Relaxed structures: Fm-3m AgCl(100) on R-3m SnSb2Te4(0001)

8 cells of AgCl(100) on 7 of SnSb2Te4(0001), with [01-1] along [10-10]; the film is strained by −2.5% and −3.5% in the plane and +3.2% along its normal. The learned potential PET-MAD placed the film on the substrate, for up to three pairs of terminations. DFT then relaxed up to 6 Å on each side of the interface, with the rest of the substrate held and the rest of the film rigid, and the same atoms of each slab alone.

The interface (64 Ag, 64 Cl, 28 Sb, 14 Sn and 56 Te atoms), relaxed in r2SCAN+rVV10:
226
Lattice="0 7.5049 0 -15.1653 -3.7524 0 0 0 61.44" pbc="T T F"
Te -12.997 -2.498 6.634
Te -15.164 1.255 6.634
Te -10.831 1.255 6.634
Te -6.498 1.255 6.634
Te -2.165 1.255 6.634
Te -8.664 5.007 6.634
Te -4.331 5.007 6.634
Sb -15.161 -3.746 8.299
Sb -12.995 0.007 8.299
Sb -8.662 0.007 8.299
Sb -4.329 0.007 8.299
Sb -10.828 3.759 8.299
Sb -6.495 3.759 8.299
Sb -2.162 3.759 8.299
Te -10.834 -1.249 10.282
Te -6.501 -1.249 10.282
Te -13.001 2.504 10.282
Te -8.668 2.504 10.282
Te -4.335 2.504 10.282
Te -0.002 2.504 10.282
Te -2.168 6.256 10.282
Sn -12.999 -2.502 12.155
Sn -10.832 1.251 12.155
Sn -6.499 1.251 12.155
Sn -2.167 1.251 12.155
Sn -8.666 5.003 12.155
Sn -4.333 5.003 12.155
Sn 0 5.003 12.155
Te -12.999 0 14.036
Te -8.666 0 14.036
Te -4.333 0 14.036
Te 0 0 14.036
Te -10.832 3.752 14.036
Te -6.499 3.752 14.036
Te -2.167 3.752 14.036
Sb -10.832 -1.251 16.011
Sb -6.499 -1.251 16.011
Sb -12.999 2.502 16.011
Sb -8.666 2.502 16.011
Sb -4.333 2.502 16.011
Sb 0 2.502 16.011
Sb -2.167 6.254 16.011
Te -12.999 -2.502 17.669
Te -10.832 1.251 17.669
Te -6.499 1.251 17.669
Te -2.167 1.251 17.669
Te -8.666 5.003 17.669
Te -4.333 5.003 17.669
Te 0 5.003 17.669
Te -12.999 0 20.745
Te -8.666 0 20.745
Te -4.333 0 20.745
Te 0 0 20.745
Te -10.832 3.752 20.745
Te -6.499 3.752 20.745
Te -2.167 3.752 20.745
Sb -10.832 -1.251 22.403
Sb -6.499 -1.251 22.403
Sb -12.999 2.502 22.403
Sb -8.666 2.502 22.403
Sb -4.333 2.502 22.403
Sb 0 2.502 22.403
Sb -2.167 6.254 22.403
Te -12.999 -2.502 24.378
Te -10.832 1.251 24.378
Te -6.499 1.251 24.378
Te -2.167 1.251 24.378
Te -8.666 5.003 24.378
Te -4.333 5.003 24.378
Te 0 5.003 24.378
Sn -12.999 0 26.259
Sn -8.666 0 26.259
Sn -4.333 0 26.259
Sn 0 0 26.259
Sn -10.832 3.752 26.259
Sn -6.499 3.752 26.259
Sn -2.167 3.752 26.259
Te -10.822 -1.251 28.139
Te -6.498 -1.25 28.134
Te -2.177 6.254 28.139
Te -15.162 -1.259 28.162
Te -13.008 2.495 28.154
Te -8.678 2.491 28.16
Te -4.327 2.488 28.166
Sb -13.021 -2.463 30.126
Sb -15.143 1.293 30.131
Sb -10.814 1.294 30.103
Sb -6.498 1.283 30.088
Sb -2.178 1.299 30.099
Sb -8.675 5.041 30.141
Sb -4.332 5.044 30.142
Te -13.052 0.007 31.783
Te -8.685 0.007 31.782
Te -4.339 0.007 31.783
Te -15.107 3.761 31.785
Te -10.789 3.76 31.784
Te -6.495 3.755 31.782
Te -2.201 3.762 31.784
Ag -6.427 -0.045 34.179
Ag -14.035 -0.036 34.63
Ag -13.99 3.716 34.614
Ag -10.226 -0.035 34.658
Ag -2.634 -0.034 34.663
Ag -10.156 3.715 34.686
Ag -6.424 3.719 34.736
Ag -2.692 3.715 34.705
Cl -12.096 -1.916 34.777
Cl -8.29 -1.883 34.809
Cl -12.105 1.847 34.777
Cl -8.291 1.818 34.801
Cl -4.558 1.821 34.81
Cl -0.754 1.847 34.779
Cl -4.557 5.618 34.823
Cl -0.763 5.593 34.78
Cl -14.015 -0.049 37.529
Cl -14.006 3.703 37.529
Cl -10.196 3.703 37.542
Ag -12.115 -1.936 37.577
Ag -8.315 -1.904 37.585
Cl -10.244 -0.049 37.56
Cl -6.43 -0.048 37.583
Cl -2.612 -0.048 37.57
Ag -12.115 1.836 37.578
Ag -8.316 1.804 37.581
Ag -4.54 1.802 37.584
Ag -0.739 1.834 37.578
Cl -6.427 3.702 37.579
Cl -2.655 3.703 37.553
Ag -4.54 5.603 37.592
Ag -0.74 5.572 37.578
Cl -12.114 -1.926 40.407
Cl -8.323 -1.926 40.407
Ag -14.01 -0.05 40.407
Ag -10.218 -0.05 40.407
Ag -6.427 -0.05 40.407
Ag -2.636 -0.05 40.407
Cl -12.114 1.826 40.407
Cl -8.323 1.826 40.407
Cl -4.531 1.826 40.407
Cl -0.74 1.826 40.407
Ag -14.01 3.702 40.407
Ag -10.218 3.702 40.407
Ag -6.427 3.702 40.407
Ag -2.636 3.702 40.407
Cl -4.531 5.579 40.407
Cl -0.74 5.579 40.407
Ag -12.114 -1.926 43.246
Ag -8.323 -1.926 43.246
Cl -14.01 -0.05 43.246
Cl -10.218 -0.05 43.246
Cl -6.427 -0.05 43.246
Cl -2.636 -0.05 43.246
Ag -12.114 1.826 43.246
Ag -8.323 1.826 43.246
Ag -4.531 1.826 43.246
Ag -0.74 1.826 43.246
Cl -14.01 3.702 43.246
Cl -10.218 3.702 43.246
Cl -6.427 3.702 43.246
Cl -2.636 3.702 43.246
Ag -4.531 5.579 43.246
Ag -0.74 5.579 43.246
Cl -12.114 -1.926 46.084
Cl -8.323 -1.926 46.084
Ag -14.01 -0.05 46.084
Ag -10.218 -0.05 46.084
Ag -6.427 -0.05 46.084
Ag -2.636 -0.05 46.084
Cl -12.114 1.826 46.084
Cl -8.323 1.826 46.084
Cl -4.531 1.826 46.084
Cl -0.74 1.826 46.084
Ag -14.01 3.702 46.084
Ag -10.218 3.702 46.084
Ag -6.427 3.702 46.084
Ag -2.636 3.702 46.084
Cl -4.531 5.579 46.084
Cl -0.74 5.579 46.084
Ag -12.114 -1.926 48.922
Ag -8.323 -1.926 48.922
Cl -14.01 -0.05 48.922
Cl -10.218 -0.05 48.922
Cl -6.427 -0.05 48.922
Cl -2.636 -0.05 48.922
Ag -12.114 1.826 48.922
Ag -8.323 1.826 48.922
Ag -4.531 1.826 48.922
Ag -0.74 1.826 48.922
Cl -14.01 3.702 48.922
Cl -10.218 3.702 48.922
Cl -6.427 3.702 48.922
Cl -2.636 3.702 48.922
Ag -4.531 5.579 48.922
Ag -0.74 5.579 48.922
Cl -12.068 -1.908 51.698
Cl -8.277 -1.908 51.698
Cl -12.068 1.844 51.698
Cl -8.277 1.844 51.698
Cl -4.486 1.844 51.698
Cl -0.695 1.844 51.698
Cl -4.486 5.597 51.698
Cl -0.695 5.597 51.698
Ag -13.965 -0.036 51.931
Ag -10.174 -0.036 51.931
Ag -6.382 -0.036 51.931
Ag -2.591 -0.036 51.931
Ag -13.965 3.716 51.931
Ag -10.174 3.716 51.931
Ag -6.382 3.716 51.931
Ag -2.591 3.716 51.931
Ag -12.086 -1.896 54.427
Ag -8.295 -1.896 54.427
Ag -12.086 1.856 54.427
Ag -8.295 1.856 54.427
Ag -4.503 1.856 54.427
Ag -0.712 1.856 54.427
Ag -4.503 5.609 54.427
Ag -0.712 5.609 54.427
Cl -13.98 -0.017 54.756
Cl -10.189 -0.017 54.756
Cl -6.397 -0.017 54.756
Cl -2.606 -0.017 54.756
Cl -13.98 3.736 54.756
Cl -10.189 3.736 54.756
Cl -6.397 3.736 54.756
Cl -2.606 3.736 54.756

The strained slab of Fm-3m AgCl(100) alone (64 Ag and 64 Cl atoms), relaxed in r2SCAN+rVV10:
128
Lattice="0 7.5049 0 -15.1653 -3.7524 0 0 0 33.6" pbc="T T F"
Cl -12.116 -0.901 6.723
Cl -4.529 -0.904 6.721
Cl -12.109 2.849 6.724
Cl -4.524 2.852 6.729
Cl -8.325 -1.21 6.753
Cl -8.314 2.54 6.762
Cl -0.736 2.558 6.755
Cl -0.737 6.31 6.754
Ag -14.004 -2.889 7.178
Ag -14 0.876 7.204
Ag -10.225 0.869 7.208
Ag -6.415 0.86 7.188
Ag -2.638 0.869 7.191
Ag -10.218 4.608 7.178
Ag -6.418 4.617 7.194
Ag -2.637 4.626 7.198
Ag -12.11 -1.944 9.381
Ag -12.11 1.814 9.445
Ag -4.526 1.813 9.41
Ag -4.526 5.564 9.422
Ag -8.317 -1.942 9.562
Ag -8.319 1.813 9.59
Ag -0.736 1.815 9.556
Ag -0.733 5.57 9.579
Cl -13.993 -0.056 9.8
Cl -10.225 -0.063 9.8
Cl -6.411 -0.057 9.796
Cl -2.643 -0.055 9.798
Cl -13.995 3.703 9.797
Cl -10.226 3.696 9.797
Cl -6.41 3.696 9.801
Cl -2.639 3.698 9.8
Cl -12.112 -1.912 12.58
Cl -8.32 -1.912 12.58
Ag -14.007 -0.036 12.58
Ag -10.216 -0.036 12.58
Ag -6.425 -0.036 12.58
Ag -2.634 -0.036 12.58
Cl -12.112 1.84 12.58
Cl -8.32 1.84 12.58
Cl -4.529 1.84 12.58
Cl -0.738 1.84 12.58
Ag -14.007 3.717 12.58
Ag -10.216 3.717 12.58
Ag -6.425 3.717 12.58
Ag -2.634 3.717 12.58
Cl -4.529 5.593 12.58
Cl -0.738 5.593 12.58
Ag -12.112 -1.912 15.418
Ag -8.32 -1.912 15.418
Cl -14.007 -0.036 15.418
Cl -10.216 -0.036 15.418
Cl -6.425 -0.036 15.418
Cl -2.634 -0.036 15.418
Ag -12.112 1.84 15.418
Ag -8.32 1.84 15.418
Ag -4.529 1.84 15.418
Ag -0.738 1.84 15.418
Cl -14.007 3.717 15.418
Cl -10.216 3.717 15.418
Cl -6.425 3.717 15.418
Cl -2.634 3.717 15.418
Ag -4.529 5.593 15.418
Ag -0.738 5.593 15.418
Cl -12.112 -1.912 18.256
Cl -8.32 -1.912 18.256
Ag -14.007 -0.036 18.256
Ag -10.216 -0.036 18.256
Ag -6.425 -0.036 18.256
Ag -2.634 -0.036 18.256
Cl -12.112 1.84 18.256
Cl -8.32 1.84 18.256
Cl -4.529 1.84 18.256
Cl -0.738 1.84 18.256
Ag -14.007 3.717 18.256
Ag -10.216 3.717 18.256
Ag -6.425 3.717 18.256
Ag -2.634 3.717 18.256
Cl -4.529 5.593 18.256
Cl -0.738 5.593 18.256
Ag -12.112 -1.912 21.095
Ag -8.32 -1.912 21.095
Cl -14.007 -0.036 21.095
Cl -10.216 -0.036 21.095
Cl -6.425 -0.036 21.095
Cl -2.634 -0.036 21.095
Ag -12.112 1.84 21.095
Ag -8.32 1.84 21.095
Ag -4.529 1.84 21.095
Ag -0.738 1.84 21.095
Cl -14.007 3.717 21.095
Cl -10.216 3.717 21.095
Cl -6.425 3.717 21.095
Cl -2.634 3.717 21.095
Ag -4.529 5.593 21.095
Ag -0.738 5.593 21.095
Cl -12.066 -1.894 23.871
Cl -8.275 -1.894 23.871
Cl -12.066 1.859 23.871
Cl -8.275 1.859 23.871
Cl -4.484 1.859 23.871
Cl -0.692 1.859 23.871
Cl -4.484 5.611 23.871
Cl -0.692 5.611 23.871
Ag -13.963 -0.022 24.103
Ag -10.171 -0.022 24.103
Ag -6.38 -0.022 24.103
Ag -2.589 -0.022 24.103
Ag -13.963 3.731 24.103
Ag -10.171 3.731 24.103
Ag -6.38 3.731 24.103
Ag -2.589 3.731 24.103
Ag -12.084 -1.882 26.6
Ag -8.293 -1.882 26.6
Ag -12.084 1.871 26.6
Ag -8.293 1.871 26.6
Ag -4.501 1.871 26.6
Ag -0.71 1.871 26.6
Ag -4.501 5.623 26.6
Ag -0.71 5.623 26.6
Cl -13.978 -0.002 26.929
Cl -10.187 -0.002 26.929
Cl -6.395 -0.002 26.929
Cl -2.604 -0.002 26.929
Cl -13.978 3.75 26.929
Cl -10.187 3.75 26.929
Cl -6.395 3.75 26.929
Cl -2.604 3.75 26.929
